Relaxed structures from a DFT study of N on As's site at the As core of the Lomer edge dislocation in GaAs (F-43m)

They can include metastable forms and reference structures, such as a clean host or a free molecule. Learned potentials proposed many of the starting structures, and made any amorphous part.

The defect in the dipole's cell (As279Ga280N), relaxed in r2SCAN:
560
Lattice="19.9079 -20.1493 -2.0116 19.9108 20.1493 1.9971 0 0 16.0337" pbc="T T T"
Ga 19.937 -18.005 -0.005
As 22.035 -16.567 -0.008
As 18.067 -16.505 -0.01
Ga 24.43 -12.283 -0.009
Ga 20.436 -12.25 -0.009
Ga 16.537 -12.149 -0.007
Ga 12.63 -11.978 0.001
As 26.51 -10.883 -0.01
As 18.524 -10.76 -0.008
As 22.45 -10.813 -0.01
As 10.616 -10.672 -0.004
As 14.636 -10.678 -0.006
Ga 8.631 -6.674 -0.004
Ga 12.596 -6.673 -0.006
Ga 16.496 -6.564 -0.006
Ga 20.365 -6.478 -0.008
Ga 24.378 -6.467 -0.009
Ga 28.472 -6.372 -0.008
Ga 32.577 -6.362 -0.008
As 10.613 -5.361 -0.004
As 6.725 -5.223 -0.003
As 14.502 -5.223 -0.005
As 18.354 -5.037 -0.007
As 22.317 -5.029 -0.008
As 26.359 -4.973 -0.009
As 34.663 -4.92 0.02
As 30.525 -4.841 -0.004
Ga 9.397 -1.237 -0.005
Ga 11.832 -1.236 -0.004
Ga 5.549 -0.822 -0.002
Ga 15.68 -0.821 -0.007
Ga 1.534 -0.741 -0.001
Ga 19.694 -0.743 -0.008
Ga 23.731 -0.701 -0.012
Ga 37.31 -0.687 -0.015
Ga 27.827 -0.62 -0.012
Ga 33.195 -0.615 -0.016
As 19.519 -19.404 1.997
Ga 18.288 -15.093 1.996
Ga 22.254 -15.142 1.996
As 20.325 -13.672 1.996
As 24.343 -13.737 1.995
As 16.469 -13.522 1.998
Ga 18.524 -9.366 1.997
Ga 22.452 -9.367 1.995
Ga 26.501 -9.392 1.994
Ga 30.526 -9.397 1.993
Ga 10.614 -9.329 2
Ga 14.625 -9.332 1.998
As 8.605 -8.015 2.001
As 12.623 -8.015 1.999
As 16.576 -7.932 1.998
As 20.466 -7.904 1.996
As 24.462 -7.929 1.994
As 28.512 -7.871 1.995
Ga 10.613 -4.028 2
Ga 6.842 -3.862 2.002
Ga 14.386 -3.861 2
Ga 18.161 -3.625 1.998
Ga 22.132 -3.597 1.998
Ga 26.223 -3.52 1.998
Ga 34.77 -3.432 2.035
Ga 30.532 -3.328 1.992
As 8.789 -2.51 2
As 12.438 -2.511 2.001
As 5.115 -2.214 2.002
As 16.112 -2.213 1.997
As 20.053 -2.15 1.996
As 24.067 -2.122 1.992
As 36.971 -2.104 1.991
As 28.237 -2.032 1.983
Ga 8.179 1.91 2.002
Ga 13.056 1.912 1.999
Ga 4.046 2.098 2.004
Ga 17.192 2.098 1.998
Ga 21.213 2.141 2
Ga 25.161 2.192 2.004
Ga 35.922 2.219 1.996
As 10.618 3.108 2
As 6.235 3.468 2.002
As 15.001 3.468 1.999
As 19.113 3.582 1.998
As 23.094 3.63 1.999
As 26.822 3.896 2.02
As 34.209 3.864 2.043
As 30.58 4.242 2.034
Ga 8.601 7.721 2.001
Ga 12.636 7.722 2
Ga 16.712 7.87 1.999
Ga 20.704 7.903 1.998
Ga 24.603 8.002 1.995
Ga 28.514 8.171 1.991
As 10.617 9.246 2.001
As 14.631 9.272 2.001
As 18.688 9.344 2
As 22.615 9.393 1.996
As 26.506 9.469 1.992
Ga 24.643 13.585 1.995
Ga 16.74 13.717 2.015
Ga 20.767 13.678 1.999
As 18.816 15.132 2
As 22.783 15.112 1.997
As 32.753 -1.884 2.062
Ga 28.858 2.635 2.054
Ga 32.202 2.526 2.302
Ga 19.937 -18.005 3.998
As 22.035 -16.567 3.999
As 18.067 -16.505 4.002
Ga 20.436 -12.25 4.001
Ga 24.43 -12.283 3.999
Ga 16.537 -12.149 4.003
Ga 12.63 -11.978 3.997
As 26.51 -10.883 3.998
As 18.524 -10.76 4.003
As 22.45 -10.813 3.999
As 10.616 -10.672 4.004
As 14.636 -10.678 4.002
Ga 8.631 -6.674 4.006
Ga 12.596 -6.673 4.004
Ga 16.495 -6.564 4.003
Ga 20.364 -6.48 4.001
Ga 24.377 -6.47 3.999
Ga 28.475 -6.37 3.997
Ga 32.567 -6.361 3.997
As 10.613 -5.361 4.005
As 6.725 -5.223 4.006
As 14.502 -5.223 4.004
As 18.354 -5.038 4.002
As 22.316 -5.031 4
As 26.357 -4.977 3.998
As 34.669 -4.944 3.996
As 30.519 -4.831 3.997
Ga 9.396 -1.235 4.004
Ga 11.834 -1.235 4.005
Ga 5.541 -0.822 4.007
Ga 15.688 -0.821 4.002
Ga 1.514 -0.74 4.008
Ga 19.717 -0.744 4.001
Ga 23.79 -0.707 4
Ga 37.263 -0.692 3.995
Ga 27.966 -0.631 3.998
Ga 32.962 -0.226 3.995
As 7.743 0.529 4.006
As 13.488 0.53 4.003
As 3.661 0.694 4.008
As 17.572 0.693 4.001
As 21.627 0.738 4.001
As 25.718 0.808 4
As 35.379 0.855 3.994
As 29.643 1.283 3.998
N 31.752 1.442 3.996
Ga 10.618 4.635 4.004
Ga 6.401 4.911 4.006
Ga 14.836 4.912 4.003
Ga 18.891 5.007 4.001
Ga 22.86 5.049 4.001
Ga 26.689 5.297 3.999
Ga 34.373 5.294 3.995
Ga 30.513 5.591 3.997
As 8.582 6.215 4.005
As 12.655 6.215 4.004
As 16.8 6.414 4.003
As 20.82 6.476 4.001
As 24.674 6.624 3.999
As 28.509 6.846 3.998
As 32.537 6.834 3.996
Ga 14.638 10.765 4.005
Ga 18.681 10.793 4.003
Ga 22.613 10.789 4
Ga 26.517 10.813 3.999
As 16.669 12.237 4.006
As 24.565 12.215 3.999
As 12.626 12.285 4.006
As 20.67 12.252 4.002
Ga 22.974 16.526 4.002
Ga 18.995 16.563 4.005
As 21.082 18.003 4.001
Ga 32.203 2.526 5.69
As 32.753 -1.885 5.929
Ga 28.859 2.636 5.943
As 34.209 3.864 5.947
As 19.548 -19.403 6.005
Ga 18.286 -15.096 6.006
Ga 22.251 -15.143 6.003
As 20.322 -13.673 6.005
As 24.342 -13.738 6.002
As 16.442 -13.554 5.987
Ga 18.524 -9.366 6.007
Ga 22.452 -9.368 6.004
Ga 26.5 -9.392 6.002
Ga 30.526 -9.397 6.001
Ga 10.615 -9.332 6.009
Ga 14.623 -9.334 6.007
As 8.606 -8.017 6.01
As 12.622 -8.016 6.009
As 16.575 -7.934 6.007
As 20.465 -7.904 6.005
As 24.462 -7.93 6.003
As 28.511 -7.871 6
Ga 10.614 -4.029 6.009
Ga 6.842 -3.862 6.01
Ga 14.386 -3.862 6.008
Ga 18.161 -3.625 6.005
Ga 22.132 -3.598 6.003
Ga 26.223 -3.519 5.998
Ga 34.771 -3.433 5.957
Ga 30.532 -3.328 6.002
As 8.789 -2.51 6.009
As 12.438 -2.511 6.009
As 5.115 -2.214 6.012
As 16.112 -2.214 6.007
As 20.053 -2.149 6.007
As 24.067 -2.122 6.008
As 36.972 -2.104 5.998
As 28.237 -2.031 6.013
Ga 8.179 1.911 6.01
Ga 13.056 1.912 6.006
Ga 4.046 2.098 6.011
Ga 17.192 2.098 6.004
Ga 21.214 2.142 6.001
Ga 25.162 2.192 5.996
Ga 35.923 2.219 5.991
As 10.618 3.108 6.008
As 6.235 3.468 6.01
As 15.001 3.468 6.006
As 19.114 3.582 6.004
As 23.095 3.629 6.002
As 26.823 3.896 5.977
As 30.58 4.242 5.959
Ga 8.601 7.72 6.009
Ga 12.635 7.722 6.008
Ga 16.712 7.869 6.006
Ga 20.704 7.902 6.005
Ga 24.603 8.002 6.004
Ga 28.514 8.171 6.005
As 10.617 9.246 6.008
As 14.631 9.271 6.007
As 18.688 9.343 6.006
As 22.615 9.393 6.004
As 26.506 9.469 6.006
Ga 24.643 13.585 6.004
Ga 16.748 13.705 6.007
Ga 20.769 13.677 6.006
As 18.816 15.129 6.006
As 22.783 15.111 6.005
As 31.77 1.359 7.89
Ga 19.947 -18.003 8.009
As 22.041 -16.565 8.008
As 18.069 -16.514 8.008
Ga 20.434 -12.252 8.009
Ga 24.428 -12.284 8.007
Ga 16.525 -12.168 7.996
Ga 12.629 -11.989 8.009
As 26.509 -10.883 8.006
As 18.514 -10.772 8.004
As 22.448 -10.814 8.008
As 10.616 -10.682 8.01
As 14.633 -10.686 8.008
Ga 8.632 -6.676 8.015
Ga 12.596 -6.675 8.014
Ga 16.495 -6.565 8.011
Ga 20.363 -6.481 8.01
Ga 24.378 -6.467 8.006
Ga 28.472 -6.372 8.003
Ga 32.577 -6.362 8.001
As 10.614 -5.362 8.014
As 6.726 -5.224 8.014
As 14.502 -5.224 8.013
As 18.353 -5.038 8.01
As 22.316 -5.03 8.009
As 26.359 -4.973 8.005
As 34.663 -4.921 7.972
As 30.525 -4.841 7.998
Ga 9.397 -1.235 8.012
Ga 11.832 -1.235 8.013
Ga 5.549 -0.821 8.015
Ga 15.68 -0.82 8.011
Ga 1.534 -0.74 8.016
Ga 19.695 -0.742 8.01
Ga 23.732 -0.7 8.011
Ga 37.31 -0.687 8.003
Ga 27.827 -0.62 8.008
Ga 33.195 -0.615 8.007
As 7.747 0.53 8.015
As 13.483 0.531 8.011
As 3.673 0.695 8.016
As 17.558 0.696 8.01
As 21.591 0.743 8.009
As 25.629 0.811 8.009
As 35.415 0.822 7.994
As 29.293 1.337 7.987
Ga 10.618 4.635 8.012
Ga 6.4 4.911 8.014
Ga 14.836 4.912 8.01
Ga 18.893 5.008 8.008
Ga 22.863 5.048 8.006
Ga 26.707 5.275 7.987
Ga 34.33 5.255 7.963
Ga 30.556 5.537 7.982
As 8.581 6.215 8.013
As 12.654 6.216 8.012
As 16.801 6.414 8.01
As 20.823 6.476 8.008
As 24.689 6.611 7.999
As 28.544 6.805 7.988
As 32.538 6.832 7.996
Ga 14.638 10.765 8.01
Ga 18.681 10.793 8.01
Ga 22.613 10.788 8.009
Ga 26.517 10.813 8.011
As 16.669 12.237 8.008
As 24.565 12.215 8.009
As 12.626 12.285 8.011
As 20.671 12.251 8.009
Ga 22.975 16.525 8.009
Ga 18.996 16.562 8.008
As 21.083 18.002 8.01
As 19.551 -19.404 10.014
Ga 18.287 -15.101 10.013
Ga 22.255 -15.141 10.013
As 20.323 -13.675 10.013
As 24.344 -13.736 10.012
As 16.466 -13.53 10.015
Ga 18.515 -9.379 10.014
Ga 22.451 -9.367 10.011
Ga 26.5 -9.392 10.009
Ga 30.527 -9.396 10.008
Ga 10.614 -9.341 10.017
Ga 14.624 -9.341 10.015
As 8.608 -8.022 10.018
As 12.621 -8.023 10.016
As 16.573 -7.938 10.015
As 20.458 -7.912 10.012
As 24.462 -7.928 10.01
As 28.511 -7.871 10.008
Ga 10.614 -4.027 10.017
Ga 6.844 -3.862 10.018
Ga 14.386 -3.861 10.016
Ga 18.159 -3.625 10.013
Ga 22.128 -3.598 10.013
Ga 26.221 -3.519 10.011
Ga 34.82 -3.508 10.004
Ga 30.523 -3.36 10.009
As 8.79 -2.51 10.017
As 12.439 -2.511 10.017
As 5.119 -2.213 10.02
As 16.11 -2.213 10.015
As 20.048 -2.149 10.014
As 24.057 -2.121 10.013
As 36.986 -2.111 10.006
As 28.223 -2.023 10.012
As 32.815 -2.016 10.011
Ga 8.181 1.912 10.019
Ga 13.051 1.913 10.015
Ga 4.051 2.099 10.02
Ga 17.182 2.1 10.014
Ga 21.194 2.146 10.013
Ga 25.132 2.201 10.012
Ga 35.921 2.199 9.999
Ga 28.8 2.666 10.001
Ga 32.261 2.671 9.955
As 10.617 3.11 10.017
As 6.238 3.469 10.019
As 14.995 3.47 10.016
As 19.101 3.585 10.014
As 23.072 3.635 10.014
As 26.779 3.921 10.007
As 34.278 3.925 9.998
As 30.53 4.265 10.002
Ga 8.6 7.721 10.017
Ga 12.636 7.722 10.016
Ga 16.712 7.87 10.014
Ga 20.705 7.902 10.012
Ga 24.609 7.993 10.005
Ga 28.525 8.143 9.998
As 10.617 9.246 10.016
As 14.631 9.272 10.014
As 18.689 9.343 10.013
As 22.621 9.387 10.009
As 26.518 9.452 10.006
Ga 24.644 13.583 10.014
Ga 16.741 13.716 10
Ga 20.769 13.677 10.013
As 18.817 15.13 10.012
As 22.785 15.11 10.014
Ga 19.947 -18.003 12.018
As 22.041 -16.565 12.017
As 18.069 -16.515 12.018
Ga 20.435 -12.251 12.017
Ga 24.429 -12.283 12.016
Ga 16.525 -12.168 12.033
Ga 12.629 -11.988 12.022
As 26.51 -10.881 12.015
As 18.514 -10.771 12.024
As 22.449 -10.812 12.016
As 10.616 -10.682 12.024
As 14.633 -10.685 12.022
Ga 8.633 -6.677 12.02
Ga 12.596 -6.676 12.018
Ga 16.495 -6.566 12.018
Ga 20.362 -6.482 12.015
Ga 24.376 -6.469 12.015
Ga 28.468 -6.377 12.014
Ga 32.58 -6.373 12.013
As 10.614 -5.362 12.02
As 6.727 -5.225 12.021
As 14.501 -5.224 12.019
As 18.352 -5.039 12.017
As 22.313 -5.032 12.015
As 26.355 -4.975 12.015
As 34.687 -4.963 12.013
As 30.522 -4.853 12.014
Ga 9.398 -1.236 12.021
Ga 11.832 -1.236 12.021
Ga 5.551 -0.821 12.023
Ga 15.678 -0.82 12.019
Ga 1.538 -0.741 12.024
Ga 19.691 -0.742 12.018
Ga 23.727 -0.7 12.017
Ga 37.318 -0.695 12.011
Ga 27.821 -0.621 12.015
Ga 33.224 -0.613 12.012
As 7.748 0.531 12.023
As 13.482 0.531 12.02
As 3.675 0.696 12.025
As 17.555 0.696 12.018
As 21.587 0.744 12.017
As 25.623 0.814 12.017
As 35.425 0.82 12.011
As 29.293 1.339 12.015
As 31.777 1.356 12.013
Ga 10.618 4.636 12.021
Ga 6.402 4.912 12.023
Ga 14.833 4.914 12.02
Ga 18.886 5.011 12.019
Ga 22.852 5.053 12.018
Ga 26.686 5.293 12.016
Ga 34.364 5.292 12.012
Ga 30.533 5.56 12.014
As 8.582 6.216 12.022
As 12.653 6.218 12.021
As 16.797 6.417 12.02
As 20.814 6.481 12.019
As 24.673 6.622 12.016
As 28.524 6.822 12.015
As 32.535 6.829 12.013
Ga 14.642 10.765 12.018
Ga 18.681 10.796 12.014
Ga 22.618 10.782 12.016
Ga 26.526 10.796 12.016
As 16.668 12.243 12.009
As 20.675 12.249 12.017
As 24.574 12.204 12.015
As 12.63 12.284 12.017
Ga 22.98 16.525 12.017
Ga 19.007 16.56 12.018
As 21.091 18.003 12.017
As 19.548 -19.403 14.022
Ga 18.286 -15.096 14.02
Ga 22.251 -15.142 14.022
As 20.322 -13.673 14.02
As 24.342 -13.737 14.02
As 16.443 -13.553 14.042
Ga 18.524 -9.366 14.022
Ga 22.452 -9.367 14.02
Ga 26.501 -9.391 14.02
Ga 30.527 -9.396 14.02
Ga 10.615 -9.332 14.025
Ga 14.623 -9.334 14.023
As 8.606 -8.017 14.025
As 12.622 -8.015 14.023
As 16.575 -7.934 14.023
As 20.465 -7.903 14.021
As 24.463 -7.928 14.02
As 28.512 -7.871 14.021
Ga 10.614 -4.029 14.024
Ga 6.844 -3.863 14.025
Ga 14.385 -3.863 14.024
Ga 18.159 -3.626 14.021
Ga 22.128 -3.599 14.02
Ga 26.221 -3.519 14.018
Ga 34.82 -3.508 14.021
Ga 30.523 -3.36 14.018
As 8.79 -2.511 14.025
As 12.438 -2.512 14.025
As 5.119 -2.214 14.027
As 16.11 -2.213 14.022
As 20.048 -2.149 14.021
As 24.057 -2.121 14.019
As 36.986 -2.112 14.017
As 28.223 -2.024 14.018
As 32.815 -2.017 14.014
Ga 8.181 1.912 14.027
Ga 13.051 1.913 14.024
Ga 4.051 2.099 14.029
Ga 17.182 2.1 14.022
Ga 21.194 2.145 14.022
Ga 25.132 2.201 14.022
Ga 35.921 2.199 14.022
Ga 28.8 2.665 14.029
As 10.617 3.11 14.026
As 6.238 3.469 14.027
As 14.995 3.47 14.024
As 19.101 3.585 14.023
As 23.072 3.635 14.022
As 26.779 3.921 14.024
As 34.279 3.925 14.027
As 30.53 4.265 14.026
Ga 8.601 7.722 14.026
Ga 12.636 7.724 14.025
Ga 16.712 7.872 14.024
Ga 20.702 7.907 14.024
Ga 24.608 7.994 14.027
Ga 28.525 8.143 14.032
As 10.618 9.249 14.026
As 14.632 9.275 14.025
As 18.685 9.352 14.024
As 22.62 9.389 14.024
As 26.518 9.452 14.026
Ga 24.646 13.582 14.016
Ga 16.758 13.692 14.024
Ga 20.773 13.676 14.021
As 18.822 15.126 14.022
As 22.788 15.11 14.019
Ga 32.261 2.671 14.072
As 7.747 0.53 16.031
As 13.483 0.53 16.027
As 3.673 0.695 16.033
As 17.558 0.695 16.026
As 21.591 0.742 16.025
As 25.629 0.81 16.025
As 35.415 0.822 16.028
As 29.293 1.337 16.043
Ga 10.618 4.636 16.03
Ga 6.4 4.912 16.032
Ga 14.836 4.913 16.029
Ga 18.892 5.009 16.028
Ga 22.862 5.05 16.029
Ga 26.706 5.276 16.044
Ga 30.556 5.537 16.045
As 8.581 6.216 16.03
As 12.655 6.217 16.029
As 16.801 6.415 16.028
As 20.821 6.478 16.027
As 24.689 6.611 16.033
As 28.543 6.805 16.042
As 32.538 6.832 16.03
Ga 14.641 10.766 16.031
Ga 18.679 10.798 16.033
Ga 22.612 10.789 16.025
Ga 26.516 10.814 16.021
As 16.667 12.245 16.039
As 24.565 12.216 16.023
As 12.63 12.284 16.033
As 20.67 12.253 16.027
Ga 22.98 16.523 16.025
Ga 19.007 16.559 16.027
As 21.092 18.002 16.025
As 31.77 1.359 16.136
Ga 34.331 5.255 16.061
